Relaxed structures from a DFT study of one NH3 molecule in porous organosilicate glass (SiCOH) with two methyl groups to three Si (modelled as Si27C18O45H54)

They can include metastable forms, forms that only their symmetry keeps from distorting, and reference structures, such as a clean host or a free molecule. Many lattices were held, and may come from another functional. Learned potentials proposed many of the starting structures, and made any amorphous part.

A cell of the film with one added NH3 (18 C, 57 H, 1 N, 45 O and 27 Si atoms), relaxed in r2SCAN+rVV10:
148
Lattice="12.5733 0.129 0.0919 0.1428 13.7754 0.4231 0.101 0.4051 12.913" pbc="T T T"
O 2.598 4.614 0.244
Si 7.718 1.092 0.316
C 9.478 1.6 0.283
O 0.12 2.259 0.499
H 9.805 5.536 0.572
Si 1.846 5.954 0.729
O 0.391 8.837 0.735
O 0.263 5.614 0.949
O 6.812 2.289 0.954
H 9.865 1.771 1.292
Si 5.25 2.511 1.338
H 10.361 4.013 1.281
Si 11.436 8.727 1.329
O 2.766 10.623 1.281
O 6.097 11.429 1.299
C 10.14 5.061 1.501
H 8.284 7.575 1.51
O 2.16 1.117 1.65
Si 10.019 11.361 1.728
O 7.674 13.542 1.652
Si 0.682 1.708 1.903
O 4.741 1.126 2.051
H 5.475 4.85 2.096
Si 11.642 5.904 2.135
H 3.641 6.873 2.148
O 10.878 10.036 2.074
H 9.313 5.091 2.218
C 2.581 6.632 2.274
O 8.519 11.145 2.285
Si 7.2 12.129 2.273
O 11.369 7.498 2.369
N 7.945 7.912 2.411
H 8.03 8.929 2.377
O 10.713 12.629 2.42
Si 3.353 0.465 2.529
C 5.05 3.924 2.495
H 2.053 7.553 2.546
O 12.32 0.678 2.597
H 3.986 4.094 2.685
O 3.579 12.651 2.736
Si 2.929 11.161 2.795
O 0.756 2.92 2.974
H 7.982 2.822 3.077
H 2.485 5.931 3.108
H 8.632 7.603 3.097
H 4.935 9.823 3.296
H 5.536 3.713 3.452
O 1.438 11.257 3.45
O 12.12 5.322 3.583
Si 11.328 13.489 3.627
C 3.973 10.012 3.781
O 10.003 0.586 3.874
H 3.465 9.05 3.901
C 6.668 12.315 4.02
O 3.086 0.789 4.091
O 10.889 3.067 4.071
Si 12.327 3.802 4.092
H 5.768 12.92 4.13
C 8.079 2.648 4.153
H 7.308 1.924 4.441
H 6.502 11.343 4.492
Si 9.747 2.027 4.585
H 7.486 12.812 4.556
H 7.872 3.59 4.671
H 4.163 10.417 4.781
O 11.978 12.536 4.756
Si 0.809 11.616 4.91
Si 2.486 0.224 5.497
O 0.386 3.684 5.482
H 12.404 9.556 5.472
O 1.865 12.588 5.68
C 0.495 10.113 5.915
O 1.395 1.296 6.033
H 1.427 9.582 6.133
O 9.901 1.845 6.186
H 4.837 13.204 6.581
Si 0.815 2.66 6.686
H 4.296 0.916 7.023
H 12.596 10.499 6.96
H 10.18 4.827 7.067
H 8.945 13.036 7.09
C 4.028 13.743 7.085
H 2.986 3.667 7.224
Si 10.426 2.446 7.605
O 12.056 2.417 7.629
H 10.592 12.651 7.583
C 2.057 3.472 7.77
H 8.719 4.195 7.849
C 9.813 4.163 7.858
C 9.552 12.68 7.927
H 3.725 13.151 7.952
H 1.684 4.432 8.142
H 9.243 11.657 8.167
H 2.296 2.85 8.64
O 9.884 1.457 8.764
H 10.153 4.566 8.816
H 0.366 13.59 9.029
H 10.423 7.988 9.193
H 1.53 12.252 9.156
H 2.074 13.935 9.304
Si 9.353 13.765 9.399
C 1.264 13.239 9.549
H 4.932 1.577 9.655
O 7.777 13.952 9.751
H 12.472 3.733 9.886
H 4.468 4.133 9.924
H 4.635 13.634 10.012
H 3.295 5.442 10.149
C 4.957 0.631 10.207
C 10.182 7.825 10.248
H 9.098 7.912 10.367
H 10.475 6.803 10.508
C 4.057 4.838 10.652
O 10.108 13.136 10.694
H 11.089 3.239 10.868
C 12.099 3.658 10.911
O 10.633 10.557 10.915
H 4.863 5.509 10.965
H 4.347 0.752 11.109
Si 6.823 13.942 11.071
O 12.678 8.867 11.192
H 12.045 4.666 11.339
Si 11.051 9.032 11.314
H 6.779 9.375 11.378
Si 0.998 13.206 11.368
O 0.498 0.913 11.473
O 2.189 2.926 11.619
Si 10.781 12.017 11.614
O 7.29 1.218 11.723
O 6.886 12.445 11.711
Si 0.638 2.483 11.841
O 2.297 10.032 11.854
O 12.348 12.328 11.85
Si 3.347 3.961 12.104
Si 1.251 8.873 12.247
O 4.568 11.318 12.197
O 2.316 12.66 12.153
O 2.035 7.468 12.434
C 6.914 9.712 12.41
H 9.697 2.932 12.627
H 7.989 9.768 12.614
Si 3.016 11.277 12.611
Si 6.13 11.357 12.646
H 10.201 1.235 12.727
O 4.507 3.137 12.88
O 10.662 8.8 12.899
O 10.039 12.001 13.047
H 6.478 8.964 13.08

A cell of the film (18 C, 54 H, 45 O and 27 Si atoms), relaxed in r2SCAN+rVV10:
144
Lattice="12.5733 0.129 0.0919 0.1428 13.7754 0.4231 0.101 0.4051 12.913" pbc="T T T"
Si 7.798 1.096 0.321
C 9.553 1.621 0.31
O 2.625 4.585 0.293
O 0.18 2.274 0.524
H 9.81 5.592 0.636
Si 1.876 5.932 0.766
O 0.487 8.838 0.768
O 6.87 2.303 0.911
O 0.287 5.613 0.975
H 9.925 1.797 1.324
Si 5.314 2.522 1.316
O 2.864 10.62 1.314
H 10.337 4.058 1.351
Si 11.526 8.752 1.355
O 6.181 11.446 1.352
C 10.15 5.114 1.561
O 2.238 1.163 1.674
Si 10.11 11.388 1.743
O 7.743 13.572 1.689
Si 0.754 1.742 1.931
H 5.475 4.888 1.977
O 4.818 1.153 2.065
O 10.979 10.07 2.088
Si 11.675 5.931 2.171
H 3.662 6.854 2.193
H 9.341 5.179 2.295
C 2.604 6.603 2.32
O 8.619 11.184 2.316
Si 7.295 12.151 2.314
C 5.131 3.961 2.446
O 11.435 7.529 2.4
O 10.818 12.663 2.414
Si 3.428 0.495 2.545
O 12.411 0.707 2.643
H 2.07 7.517 2.603
H 4.077 4.09 2.712
O 3.641 12.682 2.741
Si 3.008 11.187 2.819
H 8.078 2.844 3.047
O 0.821 2.962 2.992
H 2.516 5.892 3.147
H 5.701 3.811 3.367
H 5.039 9.913 3.352
O 1.514 11.268 3.468
O 12.162 5.346 3.615
Si 11.411 13.507 3.642
C 4.064 10.063 3.823
O 10.076 0.593 3.888
H 3.581 9.085 3.925
O 3.171 0.809 4.111
C 8.146 2.655 4.122
O 10.955 3.074 4.096
Si 12.384 3.826 4.116
C 6.76 12.344 4.061
H 5.833 12.91 4.16
H 7.368 1.928 4.38
Si 9.805 2.035 4.59
H 7.926 3.59 4.649
H 6.637 11.375 4.552
H 7.554 12.887 4.587
H 4.226 10.465 4.829
O 12.051 12.545 4.77
Si 0.884 11.631 4.927
Si 2.559 0.244 5.512
O 0.447 3.705 5.504
H 12.479 9.574 5.496
O 1.94 12.608 5.691
C 0.573 10.13 5.936
O 1.466 1.317 6.041
O 9.922 1.86 6.195
H 1.505 9.599 6.152
H 4.901 13.214 6.618
Si 0.867 2.669 6.7
H 4.366 0.94 7.039
H 12.678 10.519 6.982
H 10.252 4.839 7.092
H 9.076 12.992 7.106
C 4.093 13.766 7.111
H 3.023 3.684 7.274
O 12.099 2.403 7.617
Si 10.469 2.451 7.609
H 10.74 12.683 7.598
C 2.09 3.479 7.808
H 8.782 4.216 7.865
C 9.876 4.173 7.876
C 9.7 12.666 7.943
H 3.78 13.188 7.983
H 1.707 4.434 8.182
H 9.439 11.631 8.187
H 2.323 2.853 8.676
O 9.93 1.464 8.771
H 10.218 4.562 8.839
H 0.433 13.631 9.09
H 10.533 7.971 9.227
H 1.594 12.286 9.166
Si 9.46 13.747 9.413
H 2.146 13.962 9.351
C 1.337 13.264 9.589
H 5.036 1.512 9.688
O 7.88 13.871 9.77
H 12.51 3.655 9.893
H 4.5 4.196 9.949
H 4.743 13.568 10.038
C 5.064 0.564 10.235
H 3.299 5.478 10.191
C 10.278 7.823 10.28
H 9.193 7.915 10.386
H 10.563 6.803 10.557
C 4.072 4.882 10.686
O 10.25 13.153 10.705
H 11.132 3.105 10.85
C 12.119 3.571 10.911
O 10.714 10.561 10.929
H 4.863 5.564 11.013
H 4.456 0.679 11.139
O 0.195 8.751 11.129
Si 6.934 13.882 11.095
H 12.009 4.579 11.327
Si 11.14 9.041 11.34
Si 1.094 13.183 11.41
H 6.945 9.325 11.51
O 0.587 0.874 11.557
O 2.226 2.933 11.618
Si 10.881 12.016 11.634
O 7.405 1.178 11.724
O 7.005 12.394 11.757
Si 0.688 2.458 11.869
O 2.412 9.998 11.893
O 12.455 12.29 11.886
Si 3.377 3.964 12.121
O 4.679 11.286 12.239
O 2.427 12.63 12.163
Si 1.339 8.862 12.28
O 2.095 7.441 12.47
C 7.014 9.677 12.545
Si 3.123 11.254 12.642
H 9.774 2.952 12.655
Si 6.235 11.333 12.712
H 10.288 1.259 12.767
H 8.072 9.713 12.825
O 4.549 3.13 12.869
O 10.755 8.824 12.926
O 10.122 12.018 13.059
H 6.519 8.942 13.187

A cell of the film with one added NH3 (18 C, 57 H, 1 N, 45 O and 27 Si atoms), relaxed in r2SCAN+rVV10:
148
Lattice="13.3844 -0.1208 0.0651 -0.1024 13.5384 -0.6705 0.1121 -0.6492 11.4552" pbc="T T T"
C 0.83 8.019 0.183
C 7.55 11.947 0.173
O 10.376 12.146 0.181
O 6.211 4.775 0.294
H 11.31 5.239 0.327
H 0.453 6.996 0.301
H 7.554 10.865 0.339
H 2.708 0.228 0.377
H 0.012 8.716 0.383
Si 8.519 2.012 0.544
Si 11.835 11.52 0.516
H 1.848 12.388 0.499
H 6.627 12.35 0.602
C 2.608 13.164 0.621
H 3.584 12.675 0.69
O 12.22 1.323 0.781
O 5.052 1.627 0.851
H 4.133 6.426 0.871
H 1.607 8.176 0.932
Si 9.039 12.72 0.925
O 9.12 0.803 1.424
O 11.712 10.179 1.398
O 12.695 12.622 1.36
O 7.907 3.145 1.526
H 2.658 6.211 1.518
H 1.878 10.461 1.56
Si 6.743 4.276 1.75
N 3.646 6.293 1.757
H 3.92 5.366 2.087
Si 12.739 0.712 2.18
H 8.224 6.163 2.201
H 2.885 9.189 2.277
Si 4.961 2.027 2.424
O 0.834 1.388 2.461
H 11.096 7.348 2.472
H 9.626 8.331 2.53
C 2.374 10.136 2.478
O 9.124 12.364 2.503
O 5.496 3.568 2.554
Si 2.301 0.721 2.71
C 7.376 5.697 2.713
H 3.14 10.882 2.718
H 6.589 6.449 2.836
O 3.397 1.925 2.863
C 10.597 8.161 3.009
Si 11.601 9.7 2.958
H 7.035 0.891 3.139
O 11.706 1.145 3.342
H 5.609 -0.118 3.464
C 5.991 0.909 3.469
O 13.093 9.425 3.518
H 7.71 5.384 3.707
O 10.895 10.888 3.816
Si 1.208 9.971 3.899
H 10.412 7.83 4.035
Si 9.73 12.015 3.972
O 2.24 -0.076 4.135
H 2.116 5.453 4.057
H 4.666 8.268 4.122
H 5.982 1.262 4.506
H 3.561 4.586 4.582
H 4.7 9.962 4.643
Si 1.122 12.973 4.634
H 7.919 10.52 4.693
O 1.14 11.369 4.729
H 1.959 3.846 4.775
C 2.515 4.787 4.83
Si 11.792 0.744 4.929
O 1.746 8.832 4.927
C 4.614 8.93 4.994
O 13.115 -0.183 5.07
C 8.388 11.43 5.081
H 7.61 12.193 5.179
O 10.497 -0.178 5.282
H 12.275 7.545 5.521
H 12.676 2.9 5.644
H 5.474 8.719 5.637
H 3.428 2.44 5.718
Si 3.039 8.616 5.894
C 11.894 2.222 6.005
H 10.957 2.784 6.048
H 4.186 11.979 5.992
H 8.779 11.215 6.081
H 4.467 1.091 6.169
O 3.022 7.093 6.431
Si 2.326 5.627 6.45
H 5.601 12.948 6.461
C 3.831 1.886 6.569
C 12.332 7.9 6.553
H 12.941 8.807 6.554
O 1.692 0.021 6.723
O 0.739 5.784 6.777
C 4.916 12.16 6.788
H 11.32 8.155 6.885
H 5.498 11.242 6.919
H 12.167 1.933 7.025
H 4.448 2.568 7.16
O 2.899 9.599 7.177
H 11.733 11.947 7.191
H 9.723 0.789 7.423
Si 2.506 1.121 7.589
Si 13.05 6.6 7.634
O 3.066 4.819 7.666
H 11.23 10.356 7.788
O 1.433 2.215 8.143
H 7.354 3.978 8.111
C 11.523 11.364 8.095
H 8.336 1.565 8.215
O 11.831 5.647 8.165
C 9.247 0.983 8.388
O 0.847 10.723 8.37
Si 4.096 12.632 8.372
Si 2.352 10.165 8.58
H 10.676 11.827 8.612
H 8.942 0.022 8.815
O 0.432 7.382 8.849
O 3.152 0.327 8.857
O 10.736 3.349 8.964
O 3.339 11.36 9.043
C 7.477 4.283 9.154
H 7.601 5.371 9.165
Si 12.994 11.307 9.195
Si 11.789 4.534 9.348
Si 3.267 4.989 9.266
O 13.29 3.911 9.417
Si 10.378 1.868 9.532
Si 1.123 2.997 9.529
H 8.404 3.846 9.531
O 0.077 12.92 9.596
O 11.78 1.054 9.691
O 4.805 4.8 9.692
O 2.784 6.451 9.724
O 2.323 9.02 9.723
Si 1.619 7.566 9.945
O 5.575 2.271 10.013
O 2.419 3.826 10.018
O 5.338 -0.395 10.084
Si 6.017 3.842 10.173
O 12.675 10.487 10.581
H 7.626 11.478 10.55
Si 12.95 0.69 10.743
O 0.745 1.914 10.665
Si 5.86 0.909 10.856
C 11.259 5.281 10.947
H 10.184 5.494 10.905
O 9.735 2.032 11.028
O 7.461 0.756 11.051
H 11.779 6.219 11.158

A cell of the film with one added NH3 (18 C, 57 H, 1 N, 45 O and 27 Si atoms), relaxed in r2SCAN+rVV10:
148
Lattice="13.3844 -0.1208 0.0651 -0.1024 13.5384 -0.6705 0.1121 -0.6492 11.4552" pbc="T T T"
C 0.813 7.913 0.18
C 7.537 11.949 0.166
O 10.363 12.146 0.221
O 6.121 4.777 0.349
H 11.46 5.536 0.296
H 0.378 6.91 0.259
H 7.531 10.869 0.348
H 2.692 0.232 0.409
H 0.045 8.645 0.446
Si 8.491 2.015 0.547
Si 11.826 11.52 0.535
H 1.845 12.378 0.519
H 6.607 12.365 0.568
C 2.601 13.156 0.646
H 3.581 12.674 0.701
O 12.216 1.351 0.831
O 5.059 1.606 0.9
H 1.618 7.974 0.916
Si 9.014 12.725 0.938
O 9.098 0.808 1.43
O 11.729 10.177 1.416
O 12.694 12.622 1.367
O 7.869 3.148 1.519
H 0.379 3.963 1.485
H 1.743 10.433 1.544
Si 6.7 4.269 1.783
N 13.027 4.438 1.93
H 12.241 3.814 2.116
Si 12.738 0.705 2.215
H 8.219 6.129 2.214
H 2.815 9.205 2.218
H 9.723 8.196 2.411
C 2.295 10.141 2.441
O 0.835 1.375 2.501
Si 4.962 2.005 2.474
H 11.248 7.299 2.455
O 9.073 12.376 2.519
O 5.494 3.541 2.621
H 3.054 10.907 2.628
Si 2.301 0.701 2.746
C 7.373 5.678 2.741
H 13.358 4.757 2.839
O 3.395 1.902 2.904
H 6.61 6.448 2.887
C 10.666 8.08 2.956
Si 11.583 9.672 2.965
H 7.03 0.864 3.192
O 11.706 1.123 3.384
H 5.606 -0.151 3.503
C 5.985 0.877 3.517
O 13.062 9.465 3.589
H 7.723 5.353 3.725
O 10.789 10.815 3.807
Si 1.201 9.962 3.918
H 2.183 5.441 4.017
H 10.43 7.737 3.968
Si 9.672 11.986 3.979
O 2.238 -0.101 4.168
H 4.759 8.36 4.189
H 5.971 1.223 4.556
H 3.582 4.522 4.575
H 1.953 3.85 4.745
H 4.651 10.055 4.686
H 7.808 10.555 4.697
Si 1.12 12.938 4.663
C 2.542 4.77 4.807
O 1.214 11.337 4.791
O 1.773 8.793 4.896
Si 11.796 0.668 4.959
C 4.624 9.024 5.05
O 13.096 -0.301 5.051
C 8.314 11.444 5.089
H 7.567 12.237 5.194
O 10.487 -0.235 5.298
H 12.247 7.591 5.51
H 12.76 2.769 5.727
H 5.478 8.88 5.72
H 3.403 2.482 5.81
Si 3.043 8.615 5.905
H 4.15 11.979 6.025
C 11.951 2.115 6.071
H 11.037 2.713 6.121
H 8.697 11.207 6.087
H 4.389 1.065 6.162
Si 2.353 5.626 6.421
O 3.091 7.074 6.384
C 12.33 7.925 6.548
H 5.551 12.969 6.488
C 3.799 1.866 6.62
H 12.949 8.827 6.554
O 1.625 0.043 6.746
O 0.767 5.829 6.718
C 4.882 12.168 6.817
H 11.329 8.185 6.906
H 5.482 11.26 6.94
H 12.209 1.797 7.086
H 4.461 2.487 7.231
O 2.833 9.556 7.205
H 11.722 12.057 7.237
H 9.744 0.784 7.445
Si 2.462 1.112 7.632
O 3.054 4.804 7.648
Si 13.052 6.599 7.594
H 11.245 10.431 7.754
O 11.843 5.607 8.068
C 11.516 11.429 8.111
H 8.351 1.568 8.217
O 1.397 2.209 8.192
H 7.399 3.929 8.211
C 9.26 0.988 8.404
O 0.828 10.76 8.387
Si 4.061 12.617 8.406
Si 2.311 10.15 8.608
H 10.657 11.851 8.641
H 8.951 0.031 8.837
O 0.403 7.355 8.839
O 3.091 0.289 8.89
O 10.726 3.367 8.985
O 3.331 11.322 9.065
Si 3.261 4.996 9.247
H 7.61 5.342 9.247
Si 12.98 11.344 9.219
C 7.482 4.254 9.253
Si 11.776 4.572 9.323
O 13.272 3.936 9.435
Si 10.375 1.888 9.553
Si 1.101 3.025 9.561
O 0.072 12.948 9.648
O 11.78 1.08 9.732
H 8.388 3.822 9.678
O 4.797 4.795 9.667
O 2.784 6.47 9.668
O 2.248 9.016 9.758
Si 1.584 7.534 9.947
O 2.407 3.851 10.021
O 5.294 -0.397 10.12
O 5.528 2.268 10.06
Si 5.978 3.84 10.22
H 7.636 11.463 10.539
O 12.65 10.502 10.587
O 0.732 1.956 10.721
Si 12.944 0.721 10.789
Si 5.834 0.902 10.888
C 11.239 5.429 10.859
H 10.146 5.5 10.875
H 11.645 6.444 10.912
O 7.44 0.751 11.048
O 9.715 2.037 11.043

A cell of the film with one added NH3 (18 C, 57 H, 1 N, 45 O and 27 Si atoms), relaxed in r2SCAN+rVV10:
148
Lattice="13.3844 -0.1208 0.0651 -0.1024 13.5384 -0.6705 0.1121 -0.6492 11.4552" pbc="T T T"
C 7.548 11.941 0.138
C 0.933 7.898 0.202
O 10.374 12.151 0.185
H 11.32 5.243 0.311
H 0.515 6.887 0.259
H 7.56 10.858 0.299
H 2.721 0.254 0.377
O 6.074 4.783 0.374
Si 8.507 2.009 0.5
H 0.163 8.611 0.511
Si 11.838 11.53 0.508
H 1.847 12.402 0.465
H 6.62 12.336 0.566
C 2.611 13.171 0.609
H 3.584 12.675 0.673
O 12.249 1.344 0.765
O 5.097 1.604 0.898
H 1.761 7.947 0.911
Si 9.024 12.724 0.904
O 12.702 12.633 1.342
O 9.098 0.806 1.397
O 11.731 10.186 1.39
O 7.885 3.157 1.456
H 1.753 10.465 1.529
Si 6.713 4.257 1.775
Si 12.752 0.723 2.166
H 8.189 6.16 2.164
H 2.831 9.249 2.218
H 11.074 7.355 2.438
C 2.291 10.174 2.435
O 0.847 1.39 2.466
Si 4.991 1.978 2.477
H 9.603 8.337 2.495
O 9.084 12.374 2.485
H 3.033 10.952 2.642
Si 2.307 0.706 2.715
O 5.539 3.512 2.651
C 7.416 5.646 2.743
O 3.422 1.886 2.898
Si 11.575 9.704 2.945
H 6.645 6.376 3.009
C 10.571 8.164 2.977
H 7.05 0.811 3.157
O 11.708 1.153 3.319
H 5.618 -0.18 3.512
C 6.014 0.843 3.509
O 13.052 9.423 3.545
H 7.876 5.277 3.665
O 10.851 10.889 3.79
Si 1.174 9.974 3.892
H 1.888 5.35 4.046
H 10.382 7.827 4
Si 9.697 12.027 3.95
O 2.224 -0.114 4.127
H 4.726 8.396 4.114
H 3.4 4.53 4.445
H 6.036 1.201 4.544
Si 1.096 12.96 4.627
H 4.635 10.076 4.659
H 7.883 10.546 4.69
O 1.124 11.356 4.749
H 1.844 3.776 4.837
C 2.384 4.728 4.8
Si 11.781 0.741 4.904
O 1.756 8.822 4.883
O 13.09 -0.21 5.041
H 5.806 4.138 5.044
C 4.609 9.035 4.996
C 8.359 11.455 5.07
H 7.587 12.224 5.172
O 10.478 -0.169 5.25
H 12.28 7.555 5.539
H 12.67 2.894 5.621
H 5.474 8.87 5.648
H 3.473 2.549 5.825
H 6.47 5.352 5.91
Si 3.039 8.612 5.864
H 4.348 1.033 6.015
C 11.897 2.211 5.99
H 10.958 2.768 6.05
N 6.094 4.407 5.985
H 4.174 11.983 6
H 8.757 11.242 6.068
O 3.088 7.056 6.293
Si 2.336 5.619 6.404
H 5.241 4.487 6.538
H 5.56 12.997 6.455
C 3.843 1.834 6.563
C 12.348 7.921 6.567
H 12.965 8.823 6.555
O 1.647 0.032 6.711
O 0.783 5.836 6.827
C 4.905 12.187 6.791
H 11.341 8.189 6.902
H 5.517 11.289 6.919
H 12.186 1.917 7.004
H 4.583 2.34 7.191
O 2.856 9.52 7.193
H 11.739 11.974 7.18
H 9.768 0.753 7.403
Si 2.49 1.111 7.575
O 3.132 4.809 7.588
Si 13.055 6.625 7.66
H 11.218 10.389 7.778
H 8.386 1.587 8.137
O 1.437 2.233 8.112
O 11.835 5.652 8.149
C 11.523 11.394 8.084
H 7.456 3.97 8.265
C 9.274 0.982 8.351
O 0.839 10.722 8.358
Si 4.072 12.633 8.374
Si 2.333 10.144 8.583
H 10.682 11.867 8.601
H 8.93 0.04 8.793
O 3.102 0.304 8.852
O 10.741 3.355 8.948
O 0.388 7.406 8.903
O 3.338 11.333 9.019
Si 3.296 4.999 9.197
Si 12.993 11.321 9.184
C 7.525 4.256 9.32
Si 11.79 4.539 9.333
O 13.292 3.917 9.403
H 7.676 5.342 9.356
Si 10.393 1.867 9.504
Si 1.134 3.014 9.5
O 4.827 4.81 9.641
O 2.798 6.475 9.589
O 0.093 12.929 9.585
O 11.806 1.07 9.673
H 8.409 3.792 9.759
O 2.296 9.028 9.756
Si 1.63 7.551 9.945
O 2.429 3.859 9.959
O 5.288 -0.385 10.105
O 5.527 2.282 10.063
Si 5.99 3.85 10.231
H 7.626 11.476 10.516
O 0.775 1.926 10.639
O 12.668 10.5 10.567
Si 12.975 0.706 10.725
Si 5.844 0.909 10.873
C 11.272 5.29 10.935
H 10.201 5.518 10.898
O 7.453 0.751 11.002
O 9.743 2.012 10.998
H 11.807 6.22 11.145

A cell of the film with one added NH3 (18 C, 57 H, 1 N, 45 O and 27 Si atoms), relaxed in r2SCAN+rVV10:
148
Lattice="13.3844 -0.1208 0.0651 -0.1024 13.5384 -0.6705 0.1121 -0.6492 11.4552" pbc="T T T"
H 4.22 8.126 0.084
H 0.477 6.913 0.241
C 0.903 7.92 0.172
C 7.564 11.969 0.152
O 10.384 12.196 0.188
H 11.335 5.263 0.283
H 7.587 10.887 0.317
H 2.737 0.23 0.381
O 6.032 4.787 0.373
Si 8.515 2.037 0.513
H 0.139 8.645 0.467
Si 11.833 11.542 0.519
H 1.856 12.38 0.464
H 6.63 12.357 0.57
C 2.622 13.146 0.611
H 3.593 12.645 0.677
O 12.254 1.331 0.774
H 4.875 6.816 0.786
O 5.115 1.569 0.911
H 1.733 7.967 0.882
Si 9.037 12.76 0.921
N 4.555 7.766 0.978
H 5.39 8.308 1.2
O 9.099 0.845 1.429
O 7.887 3.202 1.445
O 11.689 10.198 1.395
O 12.71 12.627 1.365
H 1.73 10.469 1.531
Si 6.688 4.269 1.778
Si 12.766 0.719 2.176
H 8.094 6.235 2.15
H 2.802 9.231 2.2
H 10.971 7.386 2.442
C 2.268 10.158 2.431
O 0.865 1.379 2.463
Si 5.002 1.96 2.487
H 9.531 8.412 2.528
O 9.107 12.399 2.498
O 5.534 3.496 2.641
H 3.016 10.927 2.649
Si 2.317 0.68 2.718
C 7.337 5.695 2.727
O 3.435 1.855 2.906
H 6.527 6.39 2.973
C 10.502 8.207 2.994
Si 11.551 9.716 2.953
H 7.079 0.841 3.194
O 11.73 1.162 3.33
H 5.671 -0.195 3.507
C 6.036 0.838 3.525
O 13.027 9.391 3.528
H 7.797 5.366 3.663
O 10.873 10.921 3.81
Si 1.147 9.958 3.879
H 2.109 5.406 3.974
H 10.319 7.869 4.018
H 4.651 8.405 4.046
Si 9.717 12.057 3.967
O 2.224 -0.136 4.13
H 3.554 4.546 4.514
H 6.024 1.179 4.565
H 4.617 10.077 4.624
Si 1.104 12.948 4.64
H 1.952 3.826 4.742
H 7.899 10.577 4.701
O 1.066 11.345 4.729
C 2.512 4.766 4.768
Si 11.797 0.778 4.922
O 1.725 8.822 4.892
C 4.581 9.031 4.943
O 13.114 -0.149 5.099
C 8.375 11.486 5.083
H 7.602 12.255 5.178
O 10.494 -0.137 5.268
H 12.233 7.571 5.521
H 12.662 2.95 5.605
H 5.459 8.838 5.568
H 3.437 2.45 5.738
Si 3.028 8.629 5.849
C 11.888 2.27 5.978
H 10.946 2.825 6.019
H 4.215 11.984 6.003
H 4.453 1.063 6.122
H 8.766 11.273 6.083
O 3.075 7.087 6.329
Si 2.35 5.633 6.376
H 12.948 8.822 6.536
H 5.62 12.96 6.484
C 3.841 1.857 6.561
C 12.33 7.92 6.552
O 1.717 -0.029 6.725
O 0.771 5.825 6.726
C 4.941 12.163 6.804
H 11.334 8.182 6.921
H 5.53 11.249 6.929
H 12.168 1.997 7
H 4.484 2.505 7.164
O 2.868 9.566 7.163
H 11.742 11.966 7.189
H 9.751 0.782 7.405
Si 2.517 1.09 7.58
O 3.086 4.819 7.591
Si 13.067 6.606 7.601
H 11.232 10.376 7.783
O 1.435 2.185 8.116
O 11.853 5.63 8.107
C 11.529 11.383 8.092
H 8.359 1.544 8.201
H 7.509 3.889 8.307
C 9.276 0.971 8.372
O 0.842 10.714 8.373
Si 4.103 12.618 8.382
Si 2.344 10.145 8.571
H 10.683 11.848 8.609
H 8.979 0.007 8.799
O 0.432 7.367 8.838
O 3.158 0.311 8.86
O 10.75 3.347 8.94
O 3.344 11.333 9.026
Si 3.288 4.986 9.19
Si 12.998 11.316 9.194
C 7.529 4.221 9.349
Si 11.808 4.533 9.304
H 7.663 5.309 9.344
O 13.306 3.904 9.37
Si 10.4 1.866 9.514
Si 1.139 2.992 9.491
O 4.826 4.785 9.616
O 2.82 6.458 9.638
O 0.101 12.926 9.588
O 11.804 1.059 9.683
O 2.32 9.005 9.721
H 8.406 3.787 9.831
Si 1.632 7.538 9.923
O 2.438 3.831 9.951
O 5.325 -0.416 10.118
O 5.521 2.255 10.075
Si 5.971 3.823 10.232
H 7.65 11.498 10.528
O 0.767 1.927 10.647
O 12.666 10.505 10.581
Si 12.977 0.699 10.734
Si 5.859 0.885 10.886
C 11.289 5.3 10.898
H 10.217 5.525 10.855
O 7.471 0.765 11.011
O 9.756 2.03 11.01
H 11.82 6.234 11.1
